Relaxed surfaces of Al2O3 (R-3c)

Miller indices refer to the conventional cell with roughly a = 4.8 Å, c = 13.0 Å. A slab's termination, or an adsorbate's site, needn't be the most stable one. Unless it was free, the lattice is the bulk crystal's, which may come from another functional.

A (0001) slab with H2O added as an adsorbate (24 Al, 2 H and 37 O atoms), relaxed in r2SCAN with the first 18 atoms held:
63
Lattice="0 8.2431 0 -7.1387 4.1215 0 0 0 22.1006" pbc="T T F"
Al -2.385 4.123 6.423
Al -4.765 8.245 6.421
Al -0.006 8.245 6.42
O -0.882 1.438 6.554
O -3.19 2.646 6.554
O -5.462 4.165 6.554
O -0.703 4.165 6.554
O -3.262 5.56 6.554
O -5.569 6.768 6.554
O -0.81 6.768 6.554
O -3.083 8.286 6.554
O -5.641 9.681 6.554
Al -0.005 2.749 7.418
Al -2.385 6.871 7.419
Al -4.765 10.992 7.418
Al -4.764 5.497 7.699
Al -0.005 5.497 7.699
Al -2.384 9.619 7.699
O -1.482 2.76 8.695
O -4.015 4.034 8.697
O -6.414 5.588 8.697
O -1.651 5.582 8.705
O -3.866 6.882 8.7
O -6.395 8.149 8.695
O -1.63 8.152 8.704
O -4.029 9.705 8.699
O -6.248 11 8.7
Al -7.135 4.128 9.601
Al -2.386 4.116 9.597
Al -4.769 8.251 9.596
Al -0.005 2.75 9.99
Al -2.383 6.871 9.988
Al -4.766 10.992 10.026
O -0.736 1.308 10.916
O -3.117 2.851 10.88
O -5.68 4.125 10.882
O -0.891 4.101 10.92
O -3.112 5.42 10.902
O -5.527 6.96 10.909
O -0.766 6.964 10.921
O -3.276 8.227 10.903
O -5.499 9.516 10.881
Al -2.398 1.388 11.9
Al -4.77 5.485 11.902
Al -7.123 9.625 11.917
Al -7.126 4.118 12.195
Al -2.401 4.121 12.179
Al -4.765 8.258 12.18
Al -0.01 2.754 13.043
O -3.978 4.217 13.018
O -1.508 5.428 13.044
O -4.068 6.833 13.036
Al -2.379 6.875 13.04
O -1.577 8.36 13.047
O -3.895 9.571 13.018
O -6.422 10.953 13.05
O -1.706 2.715 13.075
O -6.264 5.437 13.053
O -6.333 8.353 13.053
Al -4.761 2.751 13.439
H -3.462 2.061 15.192
O -4.166 2.725 15.287
H -3.716 3.576 15.392

A (0001) slab with H2O added as an adsorbate (24 Al, 2 H and 37 O atoms), relaxed in r2SCAN with the first 18 atoms held:
63
Lattice="0 8.2431 0 -7.1387 4.1215 0 0 0 22.1006" pbc="T T F"
Al -2.385 4.123 6.423
Al -4.765 8.245 6.421
Al -0.006 8.245 6.42
O -0.882 1.438 6.554
O -3.19 2.646 6.554
O -5.462 4.165 6.554
O -0.703 4.165 6.554
O -3.262 5.56 6.554
O -5.569 6.768 6.554
O -0.81 6.768 6.554
O -3.083 8.286 6.554
O -5.641 9.681 6.554
Al -0.005 2.749 7.418
Al -2.385 6.871 7.419
Al -4.765 10.992 7.418
Al -4.764 5.497 7.699
Al -0.005 5.497 7.699
Al -2.384 9.619 7.699
O -1.483 2.759 8.692
O -4.014 4.032 8.7
O -6.412 5.59 8.688
O -1.654 5.583 8.701
O -3.863 6.883 8.701
O -1.635 8.149 8.702
O -6.394 8.153 8.696
O -4.032 9.704 8.699
O -6.248 10.993 8.704
Al -7.135 4.128 9.59
Al -2.38 4.118 9.599
Al -4.767 8.252 9.583
Al 0 2.756 9.999
Al -2.386 6.862 9.992
Al -4.775 10.996 10.04
O -0.734 1.286 10.876
O -3.121 2.83 10.877
O -5.693 4.13 10.866
O -0.903 4.104 10.904
O -3.119 5.416 10.909
O -5.51 6.955 10.892
O -0.779 6.955 10.919
O -3.287 8.248 10.909
O -5.48 9.51 10.913
Al -2.347 1.39 11.797
Al -4.781 5.464 11.905
Al -7.13 9.615 11.929
Al -4.802 8.222 12.148
Al -2.427 4.094 12.194
Al -7.136 12.344 12.185
O -1.713 2.672 13.037
O -4.009 4.191 12.999
O -6.29 5.434 13.047
O -4.067 6.849 13.041
O -1.628 8.356 13.019
O -6.43 10.946 13.021
O -1.51 5.39 13.052
Al -2.374 6.833 13.069
O -6.341 8.328 13.055
O -3.941 9.606 13.113
Al -0.031 2.746 13.209
Al -4.868 2.883 13.754
H -3.482 9.304 13.91
O -4.688 10.877 15.437
H -4.322 3.296 16.018

A (0001) slab with H2O added as an adsorbate (24 Al, 2 H and 37 O atoms), relaxed in r2SCAN with the first 18 atoms held:
63
Lattice="0 8.2431 0 -7.1387 4.1215 0 0 0 22.1006" pbc="T T F"
Al -2.385 4.123 6.423
Al -4.765 8.245 6.421
Al -0.006 8.245 6.42
O -0.882 1.438 6.554
O -3.19 2.646 6.554
O -5.462 4.165 6.554
O -0.703 4.165 6.554
O -3.262 5.56 6.554
O -5.569 6.768 6.554
O -0.81 6.768 6.554
O -3.083 8.286 6.554
O -5.641 9.681 6.554
Al -0.005 2.749 7.418
Al -2.385 6.871 7.419
Al -4.765 10.992 7.418
Al -4.764 5.497 7.699
Al -0.005 5.497 7.699
Al -2.384 9.619 7.699
O -1.485 2.758 8.694
O -4.015 4.03 8.703
O -6.412 5.589 8.688
O -1.654 5.582 8.7
O -3.864 6.883 8.702
O -1.637 8.147 8.703
O -6.396 8.152 8.697
O -4.031 9.704 8.699
O -6.25 10.993 8.704
Al -7.135 4.127 9.59
Al -2.38 4.118 9.599
Al -4.769 8.251 9.583
Al -0.001 2.756 9.998
Al -2.387 6.863 9.992
Al -4.775 10.997 10.04
O -0.735 1.287 10.878
O -3.123 2.832 10.879
O -5.693 4.13 10.867
O -0.903 4.103 10.904
O -3.12 5.418 10.912
O -5.511 6.956 10.892
O -0.778 6.957 10.918
O -3.287 8.247 10.91
O -5.481 9.511 10.914
Al -2.349 1.389 11.798
Al -4.783 5.464 11.905
Al -7.131 9.616 11.929
Al -4.801 8.223 12.148
Al -2.429 4.093 12.195
Al -7.137 12.344 12.183
O -1.713 2.67 13.035
O -4.01 4.193 13.002
O -4.07 6.848 13.041
O -1.629 8.353 13.017
O -6.429 10.948 13.02
O -6.292 5.432 13.051
O -1.51 5.389 13.053
Al -2.379 6.83 13.064
O -6.34 8.329 13.054
O -3.94 9.605 13.115
Al -0.031 2.745 13.203
Al -4.866 2.879 13.751
H -3.479 9.308 13.914
O -4.653 10.825 15.421
H -4.488 3.259 16.071

A (0001) slab with NH3 added as an adsorbate (24 Al, 3 H, 1 N and 36 O atoms), relaxed in r2SCAN with the first 18 atoms held:
64
Lattice="0 8.2431 0 -7.1387 4.1215 0 0 0 22.1006" pbc="T T F"
Al -2.385 4.123 6.423
Al -4.765 8.245 6.421
Al -0.006 8.245 6.42
O -0.882 1.438 6.554
O -3.19 2.646 6.554
O -5.462 4.165 6.554
O -0.703 4.165 6.554
O -3.262 5.56 6.554
O -5.569 6.768 6.554
O -0.81 6.768 6.554
O -3.083 8.286 6.554
O -5.641 9.681 6.554
Al -0.005 2.749 7.418
Al -2.385 6.871 7.419
Al -4.765 10.992 7.418
Al -4.764 5.497 7.699
Al -0.005 5.497 7.699
Al -2.384 9.619 7.699
O -1.486 2.759 8.699
O -4.012 4.027 8.701
O -6.408 5.584 8.704
O -1.649 5.585 8.698
O -3.859 6.878 8.689
O -1.635 8.149 8.694
O -6.398 8.159 8.703
O -4.032 9.707 8.704
O -6.244 11.004 8.701
Al -2.376 4.126 9.582
Al -4.764 8.237 9.592
Al -0.011 8.246 9.6
Al -4.769 2.755 9.99
Al -7.134 6.878 10.04
Al -2.381 6.864 9.997
O -0.749 1.284 10.878
O -3.123 2.842 10.909
O -5.654 4.111 10.914
O -0.93 4.114 10.91
O -3.125 5.415 10.894
O -5.486 6.983 10.87
O -0.765 6.969 10.908
O -3.285 8.235 10.88
O -5.492 9.557 10.915
Al -2.387 9.583 11.801
Al -4.783 5.53 11.909
Al -0.012 5.487 11.929
Al -2.381 4.164 12.146
Al -0.009 0.055 12.196
Al -4.786 8.252 12.185
O -3.936 4.221 13.043
O -6.269 5.487 13.011
O -4.058 6.854 13.05
O -6.351 8.338 13.021
O -1.597 8.389 13.038
O -3.856 9.597 13.015
O -1.61 2.725 13.092
O -1.521 5.444 13.059
O -6.481 10.976 13.054
Al -4.797 11.01 13.055
Al -2.375 6.896 13.189
Al -6.963 6.892 13.76
H -2.072 2.491 13.911
N -0.146 2.681 15.52
H -0.183 3.5 16.108
H -6.994 6.018 16.081

A (0001) slab with NH3 added as an adsorbate (24 Al, 3 H, 1 N and 36 O atoms), relaxed in r2SCAN with the first 18 atoms held:
64
Lattice="0 8.2431 0 -7.1387 4.1215 0 0 0 22.1006" pbc="T T F"
Al -2.385 4.123 6.423
Al -4.765 8.245 6.421
Al -0.006 8.245 6.42
O -0.882 1.438 6.554
O -3.19 2.646 6.554
O -5.462 4.165 6.554
O -0.703 4.165 6.554
O -3.262 5.56 6.554
O -5.569 6.768 6.554
O -0.81 6.768 6.554
O -3.083 8.286 6.554
O -5.641 9.681 6.554
Al -0.005 2.749 7.418
Al -2.385 6.871 7.419
Al -4.765 10.992 7.418
Al -4.764 5.497 7.699
Al -0.005 5.497 7.699
Al -2.384 9.619 7.699
O -1.49 2.755 8.697
O -4.012 4.03 8.705
O -6.407 5.582 8.697
O -1.655 5.585 8.696
O -3.863 6.882 8.696
O -1.636 8.145 8.696
O -6.396 8.154 8.697
O -4.031 9.701 8.705
O -6.249 11.004 8.706
Al -0.009 0.012 9.601
Al -2.374 4.122 9.602
Al -4.771 8.237 9.602
Al -0.005 2.749 10.028
Al -2.385 6.871 9.975
Al -4.764 10.992 9.99
O -0.739 1.271 10.877
O -3.145 2.846 10.91
O -5.658 4.103 10.91
O -0.919 4.124 10.877
O -3.112 5.441 10.927
O -5.497 6.975 10.877
O -0.782 6.956 10.927
O -3.259 8.216 10.927
O -5.49 9.542 10.91
Al -2.362 1.385 11.916
Al -4.783 5.512 11.916
Al -0.008 5.473 11.916
Al -0.004 0.021 12.192
Al -2.368 4.113 12.192
Al -4.782 8.236 12.192
Al -2.385 6.871 12.913
O -1.663 2.705 13.03
O -3.956 4.231 13.042
O -6.277 5.457 13.03
O -6.353 8.329 13.03
O -3.885 9.552 13.042
O -6.452 10.952 13.042
Al -4.764 10.992 13.03
O -1.505 5.427 13.057
O -4.075 6.831 13.057
O -1.574 8.355 13.057
Al -0.005 2.749 13.463
N -0.014 2.745 15.438
H -0.583 1.977 15.779
H -0.399 3.617 15.786
H -6.209 6.759 15.794

A (0001) slab (24 Al and 36 O atoms), relaxed in r2SCAN with the first 18 atoms held:
60
Lattice="0 8.2431 0 -7.1387 4.1215 0 0 0 22.1006" pbc="T T F"
Al -2.385 4.123 6.423
Al -4.765 8.245 6.421
Al -0.006 8.245 6.42
O -0.882 1.438 6.554
O -3.19 2.646 6.554
O -5.462 4.165 6.554
O -0.703 4.165 6.554
O -3.262 5.56 6.554
O -5.569 6.768 6.554
O -0.81 6.768 6.554
O -3.083 8.286 6.554
O -5.641 9.681 6.554
Al -0.005 2.749 7.418
Al -2.385 6.871 7.419
Al -4.765 10.992 7.418
Al -4.764 5.497 7.699
Al -0.005 5.497 7.699
Al -2.384 9.619 7.699
O -1.487 2.758 8.699
O -4.016 4.028 8.699
O -6.411 5.584 8.699
O -1.652 5.583 8.699
O -3.866 6.88 8.7
O -6.395 8.15 8.699
O -1.636 8.15 8.699
O -4.031 9.705 8.699
O -6.246 11.001 8.7
Al -2.385 4.123 9.595
Al -4.764 8.245 9.595
Al -0.005 8.245 9.595
Al -0.005 2.749 10.001
Al -2.385 6.871 10.001
Al -4.764 10.992 10.001
O -0.738 1.289 10.898
O -3.133 2.844 10.898
O -5.662 4.115 10.898
O -0.903 4.114 10.898
O -3.118 5.411 10.898
O -5.513 6.966 10.898
O -0.754 6.966 10.898
O -3.282 8.236 10.898
O -5.498 9.532 10.899
Al -4.764 5.497 11.898
Al -0.005 5.497 11.899
Al -2.385 9.619 11.898
Al -2.385 4.123 12.179
Al -4.764 8.245 12.179
Al -0.005 8.245 12.179
O -1.687 2.708 13.044
O -3.959 4.226 13.045
O -6.267 5.435 13.045
O -1.508 5.435 13.045
O -4.066 6.83 13.044
O -6.339 8.348 13.045
O -1.579 8.348 13.045
O -3.888 9.557 13.045
O -6.446 10.951 13.045
Al -0.005 2.749 13.177
Al -2.385 6.871 13.177
Al -4.764 10.992 13.176
